Relaxed structures from a DFT study of these cases:
- an N dangling bond (backed by two Si) with added H near the interface of Si3N4 on Si(001)
- an N dangling bond (backed by two Si) near the interface of Si3N4 on Si(001)

They can include metastable forms and reference structures, such as a clean host or a free molecule. Learned potentials proposed many of the starting structures, and made any amorphous part.

A periodic cell (H17N72Si163, charge -1), relaxed in r2SCAN:
252
Lattice="11.5491 0 0 0 11.5491 0 0.5542 0.4135 28.1478" pbc="T T T"
N 6.89 3.524 0.041
Si 6.554 8.941 0.023
N 11.43 5.027 0.132
N 6.553 10.629 0.121
H 0.105 6.006 0.263
N 4.053 3.935 0.465
N 4.158 0.224 0.574
Si 9.724 0.452 0.791
Si 9.929 4.569 0.973
Si 9.715 8.471 0.96
Si 2.499 3.453 1.142
Si 5.653 3.797 1.205
Si 2.55 11.517 1.233
Si 2.818 7.717 1.326
Si 5.647 11.408 1.406
Si 5.213 7.831 1.54
Si 9.972 2.372 2.206
Si 2.131 5.655 2.34
Si 9.771 6.395 2.376
Si 5.889 5.806 2.504
Si 9.636 10.203 2.482
Si 5.997 1.913 2.571
Si 2.168 9.633 2.572
Si 2.275 1.803 2.706
Si 5.718 9.673 2.926
Si 8.042 2.16 3.718
Si 0.188 6.056 3.697
Si 0.203 2.148 3.782
Si 7.875 6.052 3.769
Si 0.102 9.879 3.765
Si 3.97 5.771 3.885
Si 7.827 9.846 3.949
Si 4.152 1.926 4.055
Si 3.843 9.732 4.218
Si 0.183 4.108 5.106
Si 7.931 4.077 5.112
Si 0.171 7.923 5.141
Si 0.167 0.223 5.189
Si 7.895 0.269 5.222
Si 7.853 7.886 5.241
Si 4.049 3.926 5.298
Si 3.952 7.698 5.317
Si 4.008 0.119 5.493
Si 9.829 4.059 6.514
Si 9.811 0.178 6.598
Si 2.064 4.03 6.56
Si 6.022 4.031 6.558
Si 2.024 7.846 6.613
Si 5.932 7.838 6.6
Si 9.811 7.859 6.551
Si 2.013 0.202 6.686
Si 6.015 0.184 6.684
Si 9.812 2.151 7.914
Si 9.813 5.949 7.935
Si 5.977 2.147 7.978
Si 2.038 2.153 7.984
Si 2.055 5.931 7.958
Si 5.968 5.931 7.958
Si 2.068 9.767 7.974
Si 5.973 9.755 7.975
Si 9.807 9.768 7.95
Si 4.007 2.156 9.293
Si 7.909 2.151 9.315
Si 11.686 2.151 9.348
Si 7.887 5.949 9.312
Si 11.712 5.932 9.337
Si 4.008 5.956 9.285
Si 7.885 9.739 9.34
Si 4.019 9.775 9.306
Si 11.717 9.745 9.352
Si 4.016 0.186 10.594
Si 7.89 0.184 10.601
Si 11.715 0.176 10.626
Si 3.998 4.071 10.681
Si 7.88 4.067 10.714
Si 11.715 4.062 10.743
Si 4.014 7.847 10.698
Si 7.872 7.819 10.74
Si 11.726 7.817 10.747
Si 5.949 0.225 11.921
Si 2.103 0.206 11.957
Si 5.913 4.086 12.043
Si 9.797 11.672 11.966
Si 2.11 4.081 12.098
Si 9.796 4.073 12.092
Si 2.119 7.832 12.123
Si 5.917 7.83 12.101
Si 9.796 7.784 12.109
Si 5.881 2.127 13.312
Si 9.805 2.059 13.265
Si 2.074 9.858 13.331
Si 5.975 9.873 13.277
Si 2.146 2.103 13.354
Si 9.794 9.759 13.355
Si 2.141 5.933 13.604
Si 5.88 5.914 13.561
Si 9.801 5.919 13.595
Si 7.852 2.021 14.527
Si 11.726 2.024 14.592
Si 4.047 10.024 14.574
Si 7.861 9.739 14.678
Si 11.706 9.782 14.714
Si 4.026 2.196 14.792
Si 7.809 5.846 14.922
Si 11.762 5.927 14.99
Si 4.026 5.926 15.12
Si 7.851 11.722 15.923
Si 4.122 8.223 15.975
Si 11.64 11.729 16.022
Si 4.014 0.283 16.128
Si 7.869 3.741 16.076
Si 11.721 3.791 16.095
Si 7.771 7.868 16.15
Si 11.839 7.984 16.246
Si 3.998 3.804 16.58
H 9.611 9.796 17.115
Si 9.682 0.683 17.289
Si 9.8 3.157 17.282
Si 9.741 8.31 17.309
Si 2.361 8.682 17.398
Si 6.032 11.703 17.391
Si 1.99 11.789 17.403
Si 5.907 8.528 17.471
Si 6.178 3.217 17.647
Si 1.808 3.306 17.735
N 6.077 10.133 18.18
N 2.109 10.249 18.254
N 6.289 1.55 18.453
N 1.627 1.639 18.482
N 2.774 7.426 18.532
N 5.653 7.376 18.742
H 6.389 6.681 18.829
N 9.812 4.002 18.864
N 6.657 4.336 18.939
N 1.341 4.523 18.93
H 11.591 7.174 18.881
H 6.798 10.097 18.912
N 4.022 5.093 19.42
Si 4.176 6.828 19.413
N 11.13 9.9 19.432
Si 9.927 11.165 19.413
Si 1.359 7.323 19.529
Si 9.82 8.725 19.616
Si 8.235 4.072 19.669
Si 11.337 4.25 19.761
Si 1.245 10.148 19.795
Si 0.788 1.371 20.064
N 8.747 10.087 20.124
N 10.673 0.877 20.232
Si 6.432 1.687 20.221
Si 5.373 4.303 20.188
Si 2.479 4.882 20.264
H 10.057 1.653 20.452
N 1.637 8.723 20.527
N 7.839 2.623 20.606
N 5.12 2.702 20.694
N 0.514 2.933 20.658
N 1.748 6.322 20.802
N 1.597 11.533 20.808
H 4.006 10.257 20.869
N 9.294 7.765 20.971
N 8.404 5.056 21.075
H 6.123 8.643 21.062
N 4.149 7.168 21.18
N 10.959 5.072 21.262
N 6.007 0.561 21.503
Si 2.566 7.716 21.535
H 6.522 5.8 21.6
Si 8.355 9.215 21.606
N 5.784 5.11 21.654
Si 9.61 6.16 21.683
N 6.628 9.218 21.735
N 3.108 4.357 21.798
N 3.997 10.4 21.88
Si 8.315 3.598 21.989
Si 11.272 3.503 22.06
Si 4.894 1.795 22.156
Si 4.285 5.7 22.225
Si 2.66 11.473 22.24
Si 5.705 10.571 22.291
N 3.184 1.573 22.357
N 9.798 2.785 22.369
H 11.632 8.783 22.571
Si 2.514 3.107 22.847
H 11.029 11.573 22.806
N 11.319 7.946 23.048
N 2.379 8.093 23.1
N 0.833 2.987 23.209
N 8.976 9.538 23.229
N 9.267 6.428 23.4
N 7.999 3.811 23.695
N 5.449 2.032 23.814
Si 9.838 8.072 23.828
N 2.096 10.841 23.808
N 10.894 11.521 23.815
N 8.229 0.944 23.853
Si 9.117 2.417 23.893
N 4.229 5.932 23.917
Si 1.112 7.307 23.938
N 6.053 10.82 24.001
N 1.328 5.713 24.068
Si 9.234 11.078 24.175
H 4.408 7.907 24.261
Si 2.63 9.224 24.312
Si 6.594 0.88 24.44
N 3.091 3.528 24.379
Si 8.392 5.334 24.468
Si 2.739 5.219 24.722
N 4.28 8.822 24.689
Si 12.003 2.778 24.848
Si 0.803 11.549 24.775
N 7.039 6.297 24.886
Si 5.487 5.63 25.013
N 10.285 2.522 25.06
Si 4.469 2.804 25.067
N 1.397 8.404 25.319
Si 5.538 9.764 25.277
N 1.29 1.489 25.541
N 10.093 8.392 25.555
N 5.262 4.128 25.801
N 8.811 10.833 25.853
N 11.944 4.047 25.968
N 9.115 4.9 25.997
N 11.898 10.702 26.141
N 6.581 1.002 26.188
Si 10.304 3.732 26.24
Si 11.67 9.018 26.246
N 3.928 1.731 26.315
N 6.981 8.834 26.285
Si 8.821 9.219 26.347
Si 6.766 7.064 26.439
N 2.819 5.322 26.491
N 4.754 10.575 26.527
N 5.191 6.515 26.573
Si 2.306 1.722 26.938
Si 5.037 0.634 26.994
H 4.003 10.055 26.962
Si 8.003 11.929 27.027
Si 4.438 5.054 27.059
Si 1.425 4.577 27.167
H 10.149 3.263 27.617
Si 8.597 5.085 27.665
N 7.784 6.576 27.695
Si 12.005 11.064 27.814
N 9.032 1.308 27.913
N 2.073 3.178 27.96
H 2.984 8.315 28.046
N 11.604 9.241 28.026
N 2.04 11.88 27.996
H 7.782 2.97 28.131
H 8.382 7.306 28.071
N 8.84 8.998 28.062

A periodic cell (H17N72Si163, charge +1), relaxed in r2SCAN:
252
Lattice="11.5491 0 0 0 11.5491 0 0.5542 0.4135 28.1478" pbc="T T T"
N 6.85 3.555 -0.002
Si 6.559 8.991 0.056
N 6.6 10.687 0.135
H 0.069 6.093 0.176
N 4.039 3.906 0.48
N 4.162 0.216 0.574
Si 9.716 0.517 0.75
Si 9.954 4.562 0.934
Si 9.694 8.502 0.989
Si 2.449 3.491 1.131
Si 5.652 3.803 1.223
Si 2.547 11.533 1.232
Si 2.806 7.753 1.312
Si 5.654 11.437 1.421
Si 5.2 7.857 1.538
Si 9.988 2.384 2.197
Si 2.112 5.694 2.329
Si 9.752 6.39 2.347
Si 5.877 5.826 2.496
Si 9.608 10.255 2.473
Si 6.005 1.931 2.583
Si 2.147 9.656 2.57
Si 2.255 1.824 2.682
Si 5.712 9.694 2.93
Si 8.048 2.178 3.719
Si 0.166 6.058 3.685
Si 0.201 2.153 3.786
Si 7.864 6.054 3.761
Si 0.079 9.901 3.756
Si 3.957 5.78 3.875
Si 4.138 1.951 4.038
Si 7.818 9.866 3.954
Si 3.828 9.747 4.212
Si 0.175 4.115 5.105
Si 7.925 4.088 5.114
Si 0.15 7.934 5.125
Si 0.157 0.229 5.194
Si 7.892 0.284 5.227
Si 7.851 7.894 5.23
Si 4.038 3.938 5.295
Si 3.938 7.709 5.307
Si 3.994 0.138 5.479
Si 9.822 4.062 6.517
Si 9.801 7.86 6.549
Si 9.804 0.184 6.603
Si 2.055 4.034 6.56
Si 6.013 4.034 6.555
Si 2.008 7.847 6.6
Si 5.924 7.839 6.586
Si 2.006 0.207 6.684
Si 6.002 0.197 6.675
Si 9.805 2.153 7.92
Si 9.807 5.95 7.936
Si 9.8 9.768 7.949
Si 5.968 2.15 7.979
Si 2.03 2.155 7.985
Si 2.045 5.935 7.954
Si 5.962 5.934 7.953
Si 2.059 9.766 7.965
Si 5.965 9.758 7.961
Si 7.901 2.145 9.318
Si 4 2.151 9.294
Si 7.88 5.943 9.311
Si 11.706 5.929 9.337
Si 4.002 5.953 9.28
Si 7.875 9.735 9.333
Si 11.711 9.741 9.348
Si 4.013 9.768 9.295
Si 11.68 2.147 9.352
Si 4.01 0.175 10.589
Si 7.883 0.174 10.603
Si 11.71 0.167 10.627
Si 3.993 4.066 10.678
Si 7.874 4.06 10.718
Si 11.71 4.057 10.744
Si 4.01 7.841 10.693
Si 7.866 7.814 10.737
Si 11.722 7.813 10.745
Si 5.941 0.205 11.922
Si 2.1 0.189 11.956
Si 5.907 4.074 12.045
Si 9.791 11.655 11.968
Si 2.108 4.07 12.097
Si 9.793 4.06 12.095
Si 2.116 7.821 12.118
Si 5.912 7.818 12.098
Si 9.791 7.774 12.107
Si 9.805 2.042 13.267
Si 2.144 2.088 13.348
Si 5.876 2.109 13.311
Si 2.072 9.84 13.334
Si 5.969 9.853 13.284
Si 9.79 9.742 13.362
Si 2.139 5.921 13.6
Si 5.877 5.903 13.56
Si 9.799 5.908 13.595
Si 7.849 1.999 14.524
Si 11.73 1.995 14.593
Si 4.042 9.993 14.585
Si 7.855 9.718 14.686
Si 11.707 9.756 14.719
Si 4.021 2.165 14.791
Si 7.806 5.835 14.921
Si 11.763 5.908 14.986
Si 4.023 5.912 15.118
Si 7.852 11.702 15.926
Si 4.117 8.199 16.002
Si 11.655 11.698 16.03
Si 4.012 0.252 16.133
Si 7.866 3.725 16.065
Si 11.724 3.769 16.087
Si 7.761 7.847 16.165
Si 11.845 7.956 16.255
Si 3.999 3.786 16.56
H 9.62 9.769 17.143
Si 9.691 0.662 17.281
Si 9.798 3.137 17.263
Si 9.743 8.278 17.306
Si 2.354 8.659 17.429
Si 2.002 11.749 17.422
Si 6.031 11.686 17.388
Si 5.904 8.519 17.497
Si 6.173 3.206 17.633
Si 1.82 3.286 17.717
N 6.08 10.126 18.196
N 2.121 10.216 18.31
N 6.281 1.541 18.452
N 1.646 1.616 18.484
N 2.759 7.45 18.621
N 9.807 3.996 18.848
H 6.365 6.667 18.846
N 5.655 7.396 18.809
N 6.655 4.325 18.938
N 1.358 4.521 18.916
H 11.578 7.199 18.948
H 6.83 10.095 18.899
Si 9.946 11.136 19.394
N 4.032 5.109 19.458
Si 4.173 6.848 19.462
N 11.149 9.866 19.456
Si 1.344 7.334 19.601
Si 9.837 8.698 19.607
Si 8.235 4.058 19.652
Si 11.338 4.248 19.715
Si 1.253 10.116 19.845
Si 0.796 1.346 20.039
N 8.759 10.065 20.113
N 10.686 0.842 20.238
Si 6.431 1.672 20.203
Si 5.388 4.293 20.186
Si 2.479 4.873 20.252
H 10.065 1.633 20.375
N 7.84 2.607 20.602
N 0.499 2.917 20.602
N 5.125 2.695 20.71
N 1.607 8.709 20.676
N 1.723 6.281 20.842
N 1.604 11.52 20.832
H 4.002 10.136 20.911
N 9.332 7.761 20.995
H 6.187 8.673 21.012
N 8.401 5.038 21.07
N 10.953 5.059 21.241
N 4.122 7.162 21.251
N 6.017 0.538 21.5
H 6.542 5.791 21.598
Si 2.522 7.631 21.629
Si 8.384 9.219 21.596
N 5.806 5.098 21.665
Si 9.599 6.145 21.662
N 6.658 9.2 21.749
N 3.114 4.366 21.82
N 4.007 10.336 21.914
Si 11.261 3.482 21.988
Si 8.315 3.577 21.976
Si 4.924 1.767 22.155
Si 4.311 5.684 22.218
Si 2.672 11.421 22.241
Si 5.726 10.55 22.29
N 3.216 1.522 22.38
N 9.805 2.772 22.367
H 11.71 8.573 22.575
Si 2.569 3.07 22.801
H 11.026 11.649 22.811
N 0.883 3.01 23.109
N 11.318 7.836 23.152
N 9.012 9.558 23.229
N 2.342 7.792 23.271
N 9.245 6.431 23.386
N 8.017 3.819 23.699
N 5.477 2.026 23.815
Si 9.803 8.082 23.842
N 2.075 10.744 23.81
N 10.902 11.596 23.824
N 8.272 0.984 23.913
Si 9.159 2.457 23.908
N 4.234 5.899 23.929
N 6.08 10.816 24.002
Si 1.006 7.228 24.155
H 4.459 7.908 24.233
Si 9.257 11.098 24.194
N 3.102 3.472 24.374
Si 8.366 5.359 24.43
Si 2.615 9.121 24.351
Si 6.618 0.88 24.453
N 1.198 5.51 24.495
Si 0.545 2.799 24.718
N 4.286 8.803 24.68
Si 2.902 5.131 24.782
Si 0.812 11.542 24.77
N 7.039 6.327 24.881
N 10.401 2.732 25.004
Si 5.514 5.639 25.039
Si 4.508 2.769 25.075
Si 5.546 9.766 25.275
N 1.375 8.347 25.436
N 1.286 1.535 25.523
N 0.617 4.515 25.513
N 10.079 8.402 25.571
N 5.265 4.127 25.794
N 8.829 10.853 25.867
N 9.135 4.998 25.98
Si 10.462 4.029 26.058
N 11.915 10.717 26.143
N 6.577 1.013 26.191
N 3.933 1.731 26.325
N 6.982 8.855 26.28
Si 11.636 9.047 26.301
Si 8.805 9.242 26.364
N 2.911 5.363 26.502
Si 6.795 7.094 26.456
N 4.75 10.573 26.519
N 5.235 6.508 26.596
Si 2.308 1.741 26.93
Si 8.025 0.435 27.026
Si 5.044 0.625 27.007
H 4.036 10.036 26.993
Si 1.482 4.693 27.128
Si 4.512 5.048 27.101
H 10.907 3.495 27.356
Si 8.588 5.091 27.668
N 7.819 6.601 27.7
N 9.078 1.439 27.813
Si 11.993 11.107 27.823
N 1.991 3.235 27.864
H 2.978 8.346 28.028
N 11.58 9.288 28.049
N 2.033 11.919 27.986
H 7.753 3.002 28.088
N 11.937 5.537 28.131
H 8.414 7.334 28.078
N 8.831 9.022 28.072

A periodic cell (H17N72Si163, charge +1), relaxed in HSE06:
252
Lattice="11.5491 0 0 0 11.5491 0 0.5542 0.4135 28.1478" pbc="T T T"
N 6.855 3.553 0.001
Si 6.549 8.981 0.041
N 6.584 10.675 0.13
H 0.062 6.08 0.176
N 4.043 3.912 0.482
N 4.155 0.213 0.574
Si 9.706 0.507 0.757
Si 9.954 4.553 0.935
Si 9.689 8.503 0.98
Si 2.456 3.492 1.129
Si 5.655 3.802 1.221
Si 2.542 11.533 1.232
Si 2.812 7.75 1.334
Si 5.645 11.427 1.418
Si 5.204 7.853 1.549
Si 9.984 2.377 2.199
Si 2.116 5.688 2.334
Si 9.756 6.388 2.343
Si 5.881 5.82 2.499
Si 9.609 10.25 2.473
Si 6.002 1.924 2.579
Si 2.151 9.658 2.579
Si 2.256 1.824 2.682
Si 5.712 9.692 2.935
Si 8.046 2.172 3.719
Si 0.167 6.054 3.686
Si 0.2 2.152 3.786
Si 7.87 6.052 3.762
Si 0.081 9.898 3.758
Si 3.96 5.777 3.876
Si 4.139 1.949 4.039
Si 7.82 9.865 3.955
Si 3.83 9.749 4.218
Si 0.175 4.113 5.106
Si 7.927 4.085 5.114
Si 0.153 7.931 5.126
Si 0.157 0.228 5.194
Si 7.894 0.282 5.228
Si 7.854 7.891 5.23
Si 4.04 3.936 5.297
Si 3.94 7.707 5.306
Si 3.996 0.14 5.484
Si 9.823 4.059 6.518
Si 9.804 7.858 6.55
Si 9.805 0.183 6.605
Si 2.056 4.033 6.56
Si 6.015 4.032 6.556
Si 2.01 7.846 6.6
Si 5.926 7.838 6.586
Si 2.007 0.208 6.685
Si 6.005 0.196 6.678
Si 9.806 2.151 7.921
Si 9.808 5.948 7.937
Si 9.802 9.766 7.949
Si 2.031 2.155 7.986
Si 5.971 2.15 7.98
Si 2.046 5.934 7.954
Si 5.964 5.933 7.953
Si 2.06 9.766 7.965
Si 5.967 9.757 7.961
Si 7.903 2.146 9.32
Si 4.002 2.151 9.294
Si 7.881 5.942 9.312
Si 11.707 5.928 9.338
Si 4.004 5.953 9.28
Si 7.877 9.733 9.334
Si 11.712 9.74 9.348
Si 4.014 9.767 9.295
Si 11.681 2.147 9.354
Si 4.012 0.175 10.589
Si 7.885 0.173 10.603
Si 11.711 0.166 10.627
Si 3.995 4.066 10.678
Si 7.876 4.06 10.719
Si 11.712 4.057 10.745
Si 4.012 7.84 10.694
Si 7.867 7.813 10.738
Si 11.723 7.813 10.746
Si 5.942 0.205 11.922
Si 2.102 0.189 11.956
Si 5.909 4.074 12.046
Si 9.792 11.656 11.968
Si 2.11 4.07 12.097
Si 9.794 4.061 12.096
Si 2.117 7.82 12.118
Si 5.913 7.817 12.1
Si 9.792 7.774 12.108
Si 9.806 2.043 13.267
Si 2.145 2.087 13.348
Si 5.877 2.108 13.311
Si 2.072 9.84 13.332
Si 5.972 9.853 13.284
Si 9.79 9.743 13.362
Si 2.14 5.92 13.6
Si 5.879 5.902 13.562
Si 9.799 5.909 13.597
Si 7.851 2.002 14.524
Si 11.731 1.997 14.592
Si 4.042 9.992 14.583
Si 7.856 9.72 14.689
Si 11.707 9.756 14.717
Si 4.021 2.162 14.79
Si 7.808 5.835 14.925
Si 11.764 5.909 14.987
Si 4.023 5.906 15.117
Si 7.853 11.707 15.927
Si 4.114 8.196 15.998
Si 11.658 11.699 16.026
Si 4.014 0.25 16.134
Si 7.863 3.723 16.07
Si 11.723 3.768 16.089
Si 7.763 7.85 16.166
Si 11.845 7.958 16.253
Si 3.998 3.782 16.559
H 9.628 9.789 17.135
Si 9.697 0.662 17.275
Si 9.797 3.133 17.266
Si 9.747 8.295 17.303
Si 2.352 8.662 17.426
Si 2.002 11.749 17.42
Si 6.033 11.688 17.389
Si 5.899 8.52 17.492
Si 6.17 3.2 17.64
Si 1.819 3.282 17.719
N 6.087 10.126 18.185
N 2.122 10.216 18.304
N 6.277 1.541 18.458
N 1.647 1.616 18.479
N 2.756 7.45 18.615
N 9.805 3.989 18.849
H 6.353 6.672 18.842
N 5.642 7.397 18.801
N 6.651 4.319 18.941
N 1.355 4.514 18.92
H 11.579 7.21 18.929
H 6.836 10.091 18.885
N 11.159 9.86 19.447
Si 9.96 11.13 19.384
N 4.029 5.108 19.456
Si 4.165 6.847 19.46
Si 1.344 7.338 19.594
Si 9.846 8.697 19.608
Si 8.233 4.055 19.655
Si 11.335 4.24 19.715
Si 1.261 10.116 19.839
Si 0.802 1.343 20.032
N 8.777 10.062 20.11
N 10.697 0.836 20.225
Si 6.427 1.683 20.208
Si 5.384 4.294 20.189
Si 2.477 4.876 20.249
H 10.078 1.623 20.378
N 7.836 2.613 20.608
N 0.497 2.912 20.602
N 5.122 2.698 20.717
N 1.609 8.707 20.67
N 1.716 6.282 20.835
N 1.613 11.52 20.825
H 4.001 10.135 20.925
N 9.338 7.764 20.997
H 6.198 8.69 21.012
N 8.401 5.039 21.07
N 10.948 5.052 21.239
N 4.115 7.159 21.246
N 6.017 0.549 21.506
H 6.543 5.785 21.596
Si 2.516 7.627 21.625
Si 8.396 9.225 21.594
N 5.801 5.102 21.662
Si 9.599 6.145 21.665
N 6.669 9.22 21.742
N 3.112 4.369 21.815
N 4.013 10.348 21.922
Si 11.258 3.478 21.985
Si 8.32 3.58 21.979
Si 4.923 1.769 22.161
Si 4.305 5.683 22.212
Si 2.673 11.427 22.24
Si 5.731 10.561 22.293
N 3.214 1.527 22.38
N 9.805 2.765 22.365
H 11.713 8.54 22.564
Si 2.567 3.074 22.796
H 11.016 11.665 22.821
N 0.884 3.024 23.107
N 11.318 7.816 23.152
N 9.021 9.563 23.226
N 2.338 7.793 23.268
N 9.234 6.438 23.385
N 8.029 3.822 23.699
N 5.472 2.023 23.821
Si 9.803 8.085 23.835
N 2.065 10.752 23.803
N 10.894 11.612 23.831
N 8.273 0.99 23.929
Si 9.167 2.459 23.912
N 4.229 5.896 23.925
N 6.086 10.817 24.006
Si 1.009 7.224 24.159
H 4.441 7.914 24.242
Si 9.255 11.101 24.2
Si 2.604 9.131 24.342
N 3.093 3.467 24.376
Si 8.368 5.36 24.431
Si 6.617 0.88 24.46
N 1.203 5.511 24.522
Si 0.558 2.814 24.718
N 4.275 8.814 24.679
Si 2.907 5.126 24.788
Si 0.807 11.553 24.768
N 7.035 6.315 24.888
N 10.414 2.755 24.998
Si 5.506 5.637 25.038
Si 4.5 2.761 25.078
Si 5.543 9.768 25.275
N 1.367 8.357 25.426
N 1.285 1.542 25.526
N 0.627 4.535 25.506
N 10.076 8.411 25.563
N 5.249 4.126 25.79
N 8.818 10.85 25.868
N 9.142 5.009 25.981
Si 10.475 4.048 26.055
N 11.912 10.726 26.14
N 6.572 1.011 26.196
N 3.93 1.724 26.327
N 6.977 8.849 26.281
Si 11.628 9.059 26.29
Si 8.8 9.24 26.362
N 2.91 5.36 26.508
Si 6.792 7.086 26.456
N 4.753 10.567 26.525
N 5.231 6.503 26.591
Si 2.307 1.738 26.933
Si 8.016 0.427 27.031
Si 5.043 0.618 27.011
H 4.032 10.033 26.987
Si 1.483 4.687 27.131
Si 4.51 5.044 27.101
H 10.919 3.504 27.352
Si 8.588 5.091 27.667
N 7.812 6.597 27.704
N 9.066 1.423 27.826
Si 11.984 11.109 27.821
N 1.999 3.233 27.867
N 11.568 9.297 28.037
N 2.022 11.921 27.991
H 7.76 3.002 28.093
N 11.939 5.523 28.141
H 8.407 7.333 28.074
H 2.985 8.343 28.052
N 8.823 9.015 28.067
